Relaxed structures from a DFT study of interstitial B at the Lomer edge dislocation in Si (Fd-3m)

They can include metastable forms and reference structures, such as a clean host or a free molecule. Learned potentials proposed many of the starting structures, and made any amorphous part.

The defect in the dipole's cell (BSi560, charge -1), relaxed in r2SCAN:
561
Lattice="19.118 -19.3038 -1.9265 19.1181 19.3038 1.9234 0 0 15.3992" pbc="T T T"
Si 19.176 -17.246 0
Si 21.2 -15.867 -0.001
Si 17.361 -15.843 0
Si 15.888 -11.675 -0.001
Si 19.622 -11.737 -0.001
Si 23.464 -11.734 -0.002
Si 12.114 -11.561 0.002
Si 25.447 -10.374 -0.002
Si 14.04 -10.295 0
Si 17.78 -10.312 -0.001
Si 21.548 -10.343 -0.001
Si 8.276 -6.47 -0.001
Si 12.117 -6.473 -0.002
Si 15.833 -6.304 -0.001
Si 19.545 -6.177 0
Si 23.402 -6.168 -0.005
Si 27.36 -6.051 -0.004
Si 31.297 -6.069 -0.016
Si 10.197 -5.236 -0.001
Si 6.494 -5.019 -0.001
Si 13.901 -5.022 -0.002
Si 17.586 -4.807 -0.001
Si 21.413 -4.785 0.001
Si 25.296 -4.749 -0.006
Si 33.337 -4.74 -0.004
Si 29.347 -4.626 -0.028
Si 9.006 -1.241 -0.001
Si 11.39 -1.242 -0.001
Si 5.406 -0.762 0
Si 14.987 -0.76 -0.001
Si 1.529 -0.704 0.001
Si 18.861 -0.694 -0.001
Si 35.882 -0.66 -0.001
Si 22.745 -0.619 0.004
Si 26.678 -0.526 0.01
Si 31.921 -0.53 0
Si 27.173 -2.023 1.821
Si 24.212 2.456 1.77
Si 18.831 -18.592 1.924
Si 17.562 -14.485 1.923
Si 21.383 -14.496 1.923
Si 19.518 -13.107 1.923
Si 23.387 -13.137 1.923
Si 15.811 -12.99 1.923
Si 10.191 -9.015 1.923
Si 14.05 -9.007 1.924
Si 17.79 -8.972 1.925
Si 21.556 -8.95 1.924
Si 25.454 -8.939 1.923
Si 29.321 -8.941 1.921
Si 8.262 -7.745 1.923
Si 12.123 -7.747 1.924
Si 15.895 -7.617 1.925
Si 23.479 -7.567 1.923
Si 19.638 -7.547 1.925
Si 27.389 -7.498 1.921
Si 10.199 -3.99 1.923
Si 6.586 -3.718 1.924
Si 13.813 -3.718 1.923
Si 17.408 -3.447 1.924
Si 21.253 -3.402 1.926
Si 25.196 -3.351 1.919
Si 33.464 -3.342 1.923
Si 29.374 -3.191 1.883
Si 8.509 -2.476 1.923
Si 11.889 -2.475 1.924
Si 4.986 -2.096 1.925
Si 15.411 -2.094 1.924
Si 19.217 -2.031 1.927
Si 23.098 -1.972 1.913
Si 35.564 -2.019 1.922
Si 31.566 -1.904 1.916
Si 7.934 1.895 1.925
Si 12.454 1.897 1.924
Si 3.926 2.023 1.925
Si 16.463 2.036 1.92
Si 20.337 2.104 1.907
Si 34.482 2.102 1.925
Si 30.949 2.486 1.929
Si 27.38 2.597 1.926
Si 10.193 3.108 1.925
Si 6.036 3.341 1.925
Si 14.35 3.347 1.923
Si 18.303 3.46 1.92
Si 22.101 3.574 1.866
B 25.711 3.749 1.903
Si 32.88 3.725 1.925
Si 29.222 3.958 1.935
Si 8.256 7.478 1.925
Si 12.132 7.477 1.924
Si 16.036 7.574 1.923
Si 19.862 7.597 1.916
Si 23.609 7.619 1.919
Si 27.377 7.736 1.921
Si 10.196 8.916 1.924
Si 14.059 8.929 1.923
Si 17.943 8.978 1.922
Si 21.727 8.991 1.921
Si 25.455 9.006 1.921
Si 29.302 9.009 1.922
Si 23.683 12.999 1.922
Si 16.111 13.143 1.924
Si 19.978 13.113 1.924
Si 18.113 14.501 1.924
Si 21.93 14.492 1.924
Si 25.604 4.876 3.607
Si 19.177 -17.247 3.848
Si 21.199 -15.867 3.848
Si 17.362 -15.843 3.847
Si 15.886 -11.676 3.848
Si 19.622 -11.737 3.848
Si 23.465 -11.734 3.848
Si 12.111 -11.562 3.845
Si 25.449 -10.374 3.848
Si 14.037 -10.295 3.847
Si 17.779 -10.313 3.848
Si 21.548 -10.344 3.847
Si 8.278 -6.47 3.847
Si 12.12 -6.471 3.848
Si 15.839 -6.3 3.849
Si 19.558 -6.17 3.849
Si 23.421 -6.16 3.847
Si 27.379 -6.056 3.845
Si 31.297 -6.061 3.848
Si 10.2 -5.236 3.848
Si 6.495 -5.02 3.849
Si 13.906 -5.02 3.849
Si 17.596 -4.805 3.849
Si 21.432 -4.78 3.847
Si 25.332 -4.753 3.847
Si 33.343 -4.74 3.848
Si 9.004 -1.243 3.849
Si 11.386 -1.243 3.849
Si 27.071 -0.89 3.837
Si 5.406 -0.762 3.85
Si 14.974 -0.76 3.848
Si 18.829 -0.684 3.848
Si 35.88 -0.663 3.848
Si 22.61 -0.583 3.788
Si 31.907 -0.543 3.847
Si 7.543 0.544 3.85
Si 12.84 0.547 3.85
Si 16.768 0.686 3.848
Si 34.058 0.76 3.848
Si 28.027 1.23 3.778
Si 30.432 1.246 3.837
Si 23.954 1.352 3.777
Si 10.191 4.569 3.85
Si 6.162 4.739 3.849
Si 14.216 4.743 3.849
Si 18.106 4.827 3.845
Si 21.893 4.883 3.832
Si 32.997 5.027 3.846
Si 29.276 5.232 3.841
Si 8.228 6.031 3.85
Si 12.154 6.032 3.85
Si 16.105 6.175 3.848
Si 19.95 6.24 3.843
Si 23.729 6.272 3.817
Si 27.324 6.418 3.817
Si 31.205 6.462 3.848
Si 21.726 10.324 3.846
Si 25.457 10.294 3.844
Si 14.065 10.361 3.849
Si 17.951 10.363 3.849
Si 16.035 11.742 3.849
Si 19.882 11.746 3.849
Si 23.616 11.685 3.846
Si 12.143 11.803 3.847
Si 22.117 15.848 3.849
Si 18.29 15.872 3.85
Si 20.306 17.254 3.849
Si 29.35 -4.607 3.852
Si 1.528 -0.705 3.85
Si 3.595 0.669 3.85
Si 20.593 0.78 3.853
Si 25.071 -0.277 4.851
Si 21.341 -3.358 5.74
Si 27.526 2.409 5.748
Si 25.643 3.736 5.672
Si 29.22 3.955 5.75
Si 23.629 7.599 5.744
Si 27.352 7.711 5.741
Si 18.839 -18.591 5.774
Si 17.562 -14.485 5.772
Si 21.383 -14.495 5.773
Si 19.518 -13.106 5.772
Si 23.387 -13.137 5.773
Si 15.808 -12.992 5.771
Si 10.184 -9.028 5.761
Si 14.048 -9.009 5.771
Si 17.789 -8.973 5.771
Si 21.557 -8.95 5.771
Si 25.455 -8.939 5.774
Si 29.321 -8.94 5.776
Si 12.117 -7.756 5.767
Si 8.263 -7.747 5.771
Si 15.894 -7.619 5.771
Si 23.481 -7.567 5.771
Si 19.638 -7.548 5.769
Si 27.389 -7.497 5.777
Si 10.207 -3.989 5.773
Si 6.59 -3.719 5.774
Si 13.824 -3.717 5.774
Si 17.437 -3.438 5.77
Si 25.287 -3.397 5.795
Si 33.483 -3.346 5.776
Si 29.442 -3.229 5.841
Si 8.514 -2.478 5.774
Si 11.896 -2.474 5.773
Si 4.991 -2.097 5.775
Si 15.427 -2.093 5.771
Si 19.258 -2.024 5.762
Si 35.576 -2.021 5.774
Si 23.248 -1.907 5.753
Si 31.594 -1.909 5.783
Si 7.932 1.896 5.774
Si 12.442 1.896 5.775
Si 3.926 2.023 5.775
Si 16.431 2.034 5.776
Si 20.27 2.106 5.797
Si 34.484 2.101 5.769
Si 30.948 2.479 5.758
Si 10.187 3.108 5.775
Si 6.034 3.342 5.774
Si 14.331 3.348 5.777
Si 18.257 3.463 5.776
Si 21.961 3.649 5.848
Si 32.88 3.721 5.766
Si 8.256 7.478 5.775
Si 12.132 7.478 5.775
Si 16.038 7.574 5.775
Si 19.864 7.594 5.776
Si 10.197 8.917 5.775
Si 14.06 8.93 5.776
Si 17.945 8.978 5.775
Si 21.739 8.975 5.761
Si 25.453 9.009 5.769
Si 29.285 8.988 5.757
Si 23.684 12.998 5.771
Si 16.114 13.141 5.775
Si 19.98 13.113 5.774
Si 18.116 14.501 5.775
Si 21.932 14.491 5.773
Si 27.294 -2.058 5.852
Si 23.866 2.307 5.878
Si 24.532 0.793 7.638
Si 25.586 5.007 7.649
Si 19.187 -17.247 7.698
Si 21.206 -15.866 7.698
Si 17.376 -15.841 7.698
Si 15.886 -11.678 7.696
Si 19.622 -11.737 7.697
Si 23.464 -11.734 7.698
Si 12.109 -11.569 7.689
Si 25.448 -10.374 7.7
Si 14.035 -10.3 7.692
Si 17.779 -10.313 7.696
Si 21.548 -10.342 7.696
Si 8.28 -6.472 7.697
Si 12.116 -6.48 7.695
Si 15.84 -6.302 7.694
Si 19.567 -6.161 7.682
Si 23.42 -6.167 7.698
Si 27.386 -6.071 7.719
Si 31.315 -6.085 7.726
Si 10.201 -5.237 7.697
Si 6.497 -5.022 7.698
Si 13.903 -5.027 7.695
Si 17.598 -4.805 7.692
Si 21.445 -4.768 7.671
Si 25.336 -4.774 7.719
Si 29.374 -4.651 7.749
Si 33.346 -4.741 7.704
Si 9.008 -1.241 7.698
Si 11.391 -1.243 7.698
Si 5.409 -0.763 7.7
Si 14.989 -0.761 7.696
Si 1.534 -0.705 7.7
Si 18.868 -0.693 7.691
Si 35.893 -0.663 7.698
Si 22.733 -0.629 7.703
Si 26.681 -0.573 7.671
Si 31.948 -0.542 7.702
Si 7.545 0.544 7.699
Si 12.848 0.546 7.698
Si 3.599 0.669 7.7
Si 16.793 0.678 7.696
Si 20.667 0.74 7.701
Si 34.081 0.767 7.699
Si 28.1 1.238 7.695
Si 30.481 1.244 7.687
Si 10.189 4.57 7.7
Si 6.162 4.739 7.699
Si 14.21 4.745 7.702
Si 18.094 4.829 7.706
Si 32.995 5.022 7.692
Si 29.271 5.215 7.676
Si 8.226 6.031 7.7
Si 12.15 6.033 7.702
Si 16.097 6.177 7.704
Si 19.914 6.275 7.733
Si 23.674 6.325 7.695
Si 27.361 6.468 7.687
Si 31.198 6.454 7.685
Si 21.733 10.315 7.689
Si 25.458 10.295 7.693
Si 14.066 10.361 7.702
Si 17.953 10.362 7.703
Si 16.037 11.742 7.702
Si 19.887 11.741 7.696
Si 23.616 11.684 7.696
Si 12.144 11.803 7.706
Si 22.121 15.847 7.698
Si 18.299 15.87 7.7
Si 20.311 17.253 7.699
Si 21.844 4.93 7.773
Si 18.84 -18.591 9.624
Si 17.567 -14.484 9.623
Si 21.385 -14.495 9.623
Si 19.521 -13.105 9.622
Si 23.389 -13.137 9.622
Si 15.813 -12.991 9.623
Si 10.187 -9.026 9.628
Si 14.046 -9.013 9.619
Si 17.792 -8.968 9.617
Si 21.554 -8.95 9.622
Si 25.452 -8.942 9.628
Si 29.322 -8.945 9.634
Si 12.119 -7.755 9.623
Si 8.267 -7.744 9.624
Si 15.893 -7.62 9.618
Si 23.477 -7.568 9.625
Si 19.642 -7.539 9.612
Si 27.389 -7.506 9.639
Si 10.199 -3.991 9.622
Si 6.587 -3.718 9.622
Si 13.811 -3.722 9.62
Si 17.404 -3.451 9.619
Si 21.238 -3.421 9.612
Si 25.181 -3.347 9.623
Si 33.461 -3.338 9.626
Si 29.326 -3.131 9.63
Si 8.51 -2.475 9.622
Si 11.888 -2.477 9.623
Si 4.988 -2.097 9.624
Si 15.41 -2.098 9.62
Si 19.214 -2.042 9.616
Si 23.076 -2.003 9.613
Si 35.566 -2.018 9.623
Si 27.071 -1.899 9.62
Si 31.564 -1.896 9.627
Si 7.936 1.895 9.624
Si 12.452 1.895 9.624
Si 3.93 2.023 9.624
Si 16.455 2.028 9.623
Si 20.31 2.075 9.627
Si 24.085 2.111 9.598
Si 34.505 2.102 9.622
Si 27.596 2.472 9.618
Si 30.98 2.476 9.617
Si 10.193 3.107 9.624
Si 6.038 3.341 9.624
Si 14.345 3.344 9.625
Si 18.29 3.451 9.625
Si 22.104 3.497 9.633
Si 25.681 3.732 9.613
Si 32.904 3.722 9.619
Si 29.287 3.988 9.616
Si 8.255 7.478 9.626
Si 12.13 7.479 9.628
Si 16.034 7.577 9.63
Si 23.616 7.632 9.624
Si 27.367 7.74 9.616
Si 10.195 8.918 9.629
Si 14.057 8.931 9.63
Si 17.933 8.992 9.641
Si 21.726 8.995 9.626
Si 25.455 9.021 9.624
Si 29.299 9.006 9.617
Si 23.686 12.996 9.622
Si 16.116 13.143 9.627
Si 19.986 13.107 9.624
Si 18.121 14.497 9.625
Si 21.934 14.491 9.623
Si 19.849 7.614 9.653
Si 19.185 -17.247 11.549
Si 21.205 -15.866 11.548
Si 17.374 -15.84 11.548
Si 15.889 -11.674 11.546
Si 19.621 -11.738 11.547
Si 23.463 -11.736 11.548
Si 25.446 -10.378 11.55
Si 14.038 -10.296 11.548
Si 17.781 -10.309 11.544
Si 21.546 -10.344 11.546
Si 8.277 -6.469 11.549
Si 12.117 -6.473 11.546
Si 15.831 -6.307 11.545
Si 19.544 -6.18 11.546
Si 23.404 -6.161 11.548
Si 10.198 -5.236 11.548
Si 6.495 -5.018 11.548
Si 13.901 -5.022 11.546
Si 17.585 -4.81 11.545
Si 21.409 -4.787 11.545
Si 9.007 -1.242 11.547
Si 11.39 -1.243 11.548
Si 5.408 -0.763 11.549
Si 14.986 -0.763 11.546
Si 1.533 -0.705 11.55
Si 18.862 -0.7 11.544
Si 22.738 -0.653 11.541
Si 35.893 -0.663 11.548
Si 26.66 -0.542 11.543
Si 31.945 -0.54 11.55
Si 7.545 0.544 11.549
Si 12.848 0.545 11.548
Si 3.599 0.669 11.55
Si 16.793 0.672 11.546
Si 20.669 0.724 11.546
Si 24.532 0.792 11.536
Si 34.082 0.768 11.548
Si 28.104 1.254 11.549
Si 30.486 1.251 11.549
Si 10.193 4.568 11.55
Si 6.164 4.739 11.549
Si 14.221 4.741 11.55
Si 33.001 5.022 11.547
Si 29.294 5.232 11.546
Si 27.376 6.472 11.546
Si 31.215 6.468 11.545
Si 23.618 11.688 11.55
Si 22.118 15.848 11.548
Si 18.291 15.872 11.549
Si 20.307 17.254 11.548
Si 12.113 -11.565 11.552
Si 27.355 -6.042 11.553
Si 31.28 -6.046 11.554
Si 25.298 -4.736 11.553
Si 33.331 -4.733 11.553
Si 29.32 -4.583 11.555
Si 18.113 4.817 11.55
Si 21.921 4.841 11.557
Si 25.599 5.018 11.569
Si 8.229 6.029 11.55
Si 12.156 6.03 11.551
Si 16.112 6.169 11.551
Si 19.967 6.219 11.555
Si 23.684 6.322 11.551
Si 21.736 10.319 11.558
Si 25.461 10.3 11.551
Si 14.07 10.355 11.562
Si 17.943 10.379 11.557
Si 19.888 11.743 11.554
Si 12.15 11.79 11.571
Si 16.03 11.752 11.556
Si 18.833 -18.591 13.474
Si 17.564 -14.485 13.474
Si 21.384 -14.496 13.473
Si 19.52 -13.106 13.473
Si 23.388 -13.138 13.473
Si 15.814 -12.989 13.473
Si 10.191 -9.015 13.472
Si 14.047 -9.01 13.473
Si 17.787 -8.974 13.472
Si 21.551 -8.953 13.471
Si 25.449 -8.94 13.472
Si 29.316 -8.938 13.473
Si 8.263 -7.745 13.474
Si 12.122 -7.748 13.471
Si 15.892 -7.619 13.473
Si 23.47 -7.57 13.47
Si 19.633 -7.549 13.472
Si 27.379 -7.495 13.472
Si 10.198 -3.99 13.473
Si 6.586 -3.717 13.474
Si 13.811 -3.72 13.472
Si 17.401 -3.452 13.471
Si 21.237 -3.412 13.475
Si 25.174 -3.334 13.479
Si 33.454 -3.334 13.476
Si 29.316 -3.119 13.476
Si 8.509 -2.475 13.473
Si 11.887 -2.476 13.474
Si 4.986 -2.096 13.475
Si 15.409 -2.096 13.472
Si 19.209 -2.041 13.472
Si 23.078 -1.988 13.479
Si 35.561 -2.016 13.474
Si 27.062 -1.881 13.479
Si 31.556 -1.89 13.476
Si 7.936 1.895 13.474
Si 12.454 1.895 13.473
Si 3.93 2.023 13.475
Si 16.458 2.027 13.471
Si 20.319 2.069 13.471
Si 24.118 2.12 13.468
Si 34.503 2.103 13.473
Si 27.592 2.482 13.474
Si 30.974 2.478 13.482
Si 10.194 3.107 13.474
Si 6.038 3.341 13.474
Si 14.348 3.343 13.474
Si 18.297 3.446 13.473
Si 22.119 3.486 13.478
Si 32.901 3.721 13.475
Si 25.694 3.762 13.544
Si 29.287 3.994 13.48
Si 8.256 7.475 13.476
Si 12.134 7.474 13.477
Si 16.044 7.569 13.475
Si 19.863 7.602 13.462
Si 23.638 7.604 13.497
Si 27.362 7.719 13.49
Si 10.198 8.911 13.48
Si 14.067 8.919 13.478
Si 17.943 8.983 13.469
Si 21.744 8.975 13.483
Si 25.46 9.014 13.473
Si 29.293 8.994 13.48
Si 23.684 13.001 13.474
Si 19.977 13.117 13.475
Si 16.105 13.151 13.479
Si 18.111 14.504 13.475
Si 21.93 14.494 13.474
Si 7.543 0.545 15.399
Si 12.849 0.546 15.399
Si 3.596 0.669 15.4
Si 16.793 0.676 15.398
Si 20.666 0.732 15.4
Si 24.541 0.828 15.428
Si 34.067 0.769 15.397
Si 28.058 1.317 15.448
Si 30.447 1.257 15.412
Si 10.192 4.567 15.399
Si 6.163 4.738 15.399
Si 14.22 4.741 15.398
Si 18.111 4.824 15.393
Si 21.888 4.9 15.361
Si 33.001 5.026 15.399
Si 29.284 5.229 15.417
Si 8.228 6.028 15.4
Si 12.156 6.028 15.4
Si 16.11 6.17 15.399
Si 19.945 6.25 15.377
Si 23.736 6.273 15.42
Si 27.342 6.432 15.415
Si 31.21 6.462 15.402
Si 21.727 10.326 15.397
Si 25.458 10.295 15.399
Si 14.066 10.357 15.395
Si 17.95 10.365 15.397
Si 16.033 11.743 15.399
Si 19.882 11.747 15.397
Si 23.617 11.686 15.397
Si 12.144 11.797 15.392
Si 22.116 15.85 15.399
Si 18.287 15.874 15.4
Si 20.305 17.255 15.399
Si 25.626 4.893 15.61
